Relaxed structures from a DFT study of the reaction CH4* → CH3* + H* on Al/Ni-terminated NiAl(110) precovered with 5.3 CH3 per nm²

They can include metastable forms and reference structures, such as a clean host or a free molecule. Learned potentials proposed many of the starting structures, and made any amorphous part.

A slab (Al32C5H15Ni32), relaxed in rev-vdW-DF2 with the first 32 atoms held:
84
Lattice="9.9787 0 0 -3.3262 9.408 0 0 0 22.5" pbc="T T F"
Ni 0 0 6
Al 2.495 0 6
Ni 4.989 0 6
Al 7.484 0 6
Al -0.832 2.352 6
Ni 1.663 2.352 6
Al 4.158 2.352 6
Ni 6.652 2.352 6
Ni -1.663 4.704 6
Al 0.832 4.704 6
Ni 3.326 4.704 6
Al 5.821 4.704 6
Al -2.495 7.056 6
Ni 0 7.056 6
Al 2.495 7.056 6
Ni 4.989 7.056 6
Al 0.832 1.176 8.037
Ni 3.326 1.176 8.037
Al 5.821 1.176 8.037
Ni 8.316 1.176 8.037
Ni 0 3.528 8.037
Al 2.495 3.528 8.037
Ni 4.989 3.528 8.037
Al 7.484 3.528 8.037
Al -0.832 5.88 8.037
Ni 1.663 5.88 8.037
Al 4.158 5.88 8.037
Ni 6.653 5.88 8.037
Ni -1.663 8.232 8.037
Al 0.832 8.232 8.037
Ni 3.326 8.232 8.037
Al 5.821 8.232 8.037
Ni 5 0.004 10.034
Ni 6.652 2.336 10.011
Al 9.152 2.332 9.993
Al 4.151 2.359 10.02
Ni -1.66 4.706 10.006
Al 2.515 7.046 10.011
Al -2.488 7.057 10.005
Ni 0 7.061 10.028
Ni -3.316 9.387 10.015
Al 4.17 9.381 10.039
Al 2.481 0.015 10.066
Ni 1.694 2.389 10.128
Al 0.873 4.71 10.097
Al 5.819 4.692 10.151
Ni 4.986 6.995 10.157
Ni 3.341 4.704 10.309
Ni 8.331 1.203 11.947
Ni -0.11 3.434 11.913
Ni 3.346 1.183 11.992
Ni 4.926 3.345 12.025
Al -0.753 5.809 12.032
Ni 1.722 6.045 12.004
Ni 6.814 6.017 12.009
Ni -1.691 8.207 12.014
Ni 3.304 8.222 11.98
Al 0.785 8.279 12.024
Al 0.824 1.137 12.115
Al 5.903 1.138 12.067
Al 7.462 3.526 12.07
Al 5.769 8.314 12.076
Al 2.357 3.58 12.385
Al 4.301 5.816 12.397
C 4.729 1.933 13.7
C -1.882 6.659 13.697
C 1.845 7.442 13.701
H 3.755 1.506 14.03
H -1.81 7.714 14.047
H 4.773 2.966 14.105
H 7.16 6.247 14.122
H 1.79 6.396 14.073
H 2.809 7.857 14.063
H -1.068 6.12 14.23
H 5.504 1.371 14.263
H 1.057 7.992 14.258
C 1.959 3.503 14.387
C 4.592 5.873 14.42
H 1.116 4.165 14.643
H 1.666 2.484 14.69
H 5.322 5.111 14.733
H 4.984 6.857 14.729
H 2.827 3.8 14.995
H 3.665 5.697 14.985
